Relaxed crystal structures

Y2N (R-3m), relaxed in r2SCAN+rVV10:
{"group": "R-3m", "cell": {"a": 3.509, "c": 17.673}, "sites": [["Y", "6c", 0, 0, 0.2583], ["N", "3a", 0, 0, 0]]}

Mn7GeN2 (P4/mmm), relaxed in r2SCAN+rVV10:
{"group": "P4/mmm", "cell": {"a": 3.975, "c": 7.916}, "sites": [["Mn", "1a", 0, 0, 0], ["Mn", "1b", 0, 0, 0.5], ["Mn", "1c", 0.5, 0.5, 0], ["Mn", "4i", 0, 0.5, 0.2457], ["Ge", "1d", 0.5, 0.5, 0.5], ["N", "2g", 0, 0, 0.2471]]}

Mn3ZnN (Pm-3m), relaxed in r2SCAN+rVV10:
{"group": "Pm-3m", "cell": {"a": 3.936}, "sites": [["Mn", "3c", 0, 0.5, 0.5], ["Zn", "1a", 0, 0, 0], ["N", "1b", 0.5, 0.5, 0.5]]}

Fe3Ni2N (P4132), relaxed in r2SCAN+rVV10:
{"group": "P4_132", "cell": {"a": 6.232}, "sites": [["Fe", "12d", 0.125, 0.2053, 0.4553], ["Ni", "8c", 0.0669, 0.0669, 0.0669], ["N", "4a", 0.375, 0.375, 0.375]]}

Ti4CoN2 (Cmcm), relaxed in r2SCAN+rVV10:
{"group": "Cmcm", "cell": {"a": 2.994, "b": 10.131, "c": 10.719}, "sites": [["Ti", "4a", 0, 0, 0], ["Ti", "4c", 0, 0.4285, 0.25], ["Ti", "8f", 0, 0.2673, 0.6102], ["Co", "4c", 0, 0.11, 0.25], ["N", "8f", 0, 0.3655, 0.0595]]}

Mn7GeN2 (Fm-3m), relaxed in r2SCAN+rVV10:
{"group": "Fm-3m", "cell": {"a": 7.926}, "sites": [["Ge", "4a", 0, 0, 0], ["Mn", "4b", 0.5, 0.5, 0.5], ["Mn", "24d", 0, 0.25, 0.25], ["N", "8c", 0.25, 0.25, 0.25]]}

Ti4CoN2 (C2/m), relaxed in r2SCAN+rVV10:
{"group": "I2/m", "cell": {"a": 5.234, "b": 3.019, "c": 11.079, "beta": 90.56}, "sites": [["Co", "2a", 0, 0, 0], ["N", "4i", -0.0079, 0, 0.2609], ["Ti", "4i", 0.3392, 0, 0.3492], ["Ti", "4i", 0.3327, 0, 0.8584]]}
